Relaxed structures from a DFT study of these cases:
- MoOCl4 adsorbed on Si(100)-(2×1), with one H on each dimer atom
- the reaction MoOCl4 → MoOCl3* + Cl* (opening one of the surface's Si-Si bonds) on Si(100)-(2×1), with one H on each dimer atom
- the reaction Si-H* + MoOCl4 → Si-(MoOCl4·H)* on Si(100)-(2×1), with one H on each dimer atom
- the reaction Si-H* + MoOCl4 → Si-Cl* + MoHOCl3 on Si(100)-(2×1), with one H on each dimer atom

They can include metastable forms and reference structures, such as a clean host or a free molecule. Learned potentials proposed many of the starting structures, and made any amorphous part.

A slab (Cl4H24MoOSi56), relaxed in r2SCAN+rVV10 with the first 32 atoms held:
86
Lattice="10.8715 0 0 0 10.8715 0 0 0 30" pbc="T T F"
H 0.806 0.806 6.006
H 6.239 0.804 6
H 1.912 1.912 6.006
H 7.35 1.914 6
H 3.524 3.524 6.006
H 8.957 3.522 6
H 4.63 4.63 6.006
H 10.068 4.632 6
H 0.804 6.239 6
H 6.242 6.242 6.006
H 7.348 7.348 6.006
H 1.914 7.35 6
H 3.522 8.957 6
H 8.959 8.959 6.006
H 4.632 10.068 6
H 10.066 10.066 6.006
Si 0 0 6.928
Si 5.436 0 6.928
Si 2.718 2.718 6.928
Si 8.154 2.718 6.928
Si 0 5.436 6.928
Si 5.436 5.436 6.928
Si 2.718 8.154 6.928
Si 8.154 8.154 6.928
Si 4.077 1.359 8.287
Si 9.513 1.359 8.287
Si 1.359 4.077 8.287
Si 6.795 4.077 8.287
Si 4.077 6.795 8.287
Si 9.513 6.795 8.287
Si 1.359 9.513 8.287
Si 6.795 9.513 8.287
Si 8.134 0.024 9.644
Si 5.462 2.692 9.641
Si 10.851 2.733 9.65
Si 8.177 5.415 9.641
Si 2.692 5.462 9.641
Si 0.024 8.134 9.644
Si 5.415 8.177 9.641
Si 2.733 10.851 9.65
Si 1.343 1.343 10.944
Si 4.076 4.076 10.903
Si 6.795 6.795 10.916
Si 9.517 9.517 10.921
Si 6.8 1.359 11.083
Si 9.515 4.082 11.077
Si 1.359 6.8 11.083
Si 4.082 9.515 11.077
Si 2.72 2.72 12.218
Si 5.432 5.432 12.221
Si 8.158 8.159 12.226
Si 10.852 10.852 12.287
Si 5.44 -0.001 12.481
Si 8.155 2.729 12.477
Si -0.001 5.44 12.481
Si 2.729 8.155 12.477
Si 4.004 1.444 13.708
Si 1.444 4.004 13.708
Si 6.712 4.155 13.714
Si 4.155 6.712 13.714
Si 9.413 6.868 13.716
Si 6.868 9.413 13.716
Si 9.58 1.317 13.754
Si 1.317 9.58 13.754
Si 4.929 3.225 14.938
Si 3.226 4.929 14.938
Si 7.634 5.931 14.949
Si 5.93 7.634 14.949
Si 2.232 0.527 14.952
Si 0.528 2.232 14.953
Si 10.594 8.418 15.041
Si 8.418 10.594 15.041
O 9.583 9.583 15.777
H 7.625 0.322 16.138
H 0.322 7.624 16.138
H 2.663 0.194 16.337
H 0.194 2.664 16.337
H 5.312 2.84 16.328
H 2.84 5.312 16.328
H 8.024 5.514 16.326
H 5.514 8.024 16.326
Cl 9.404 1.041 18.041
Cl 8.122 8.123 17.963
Cl 1.042 9.402 18.041
Mo 9.7 9.7 18.254
Cl 9.638 9.636 20.504
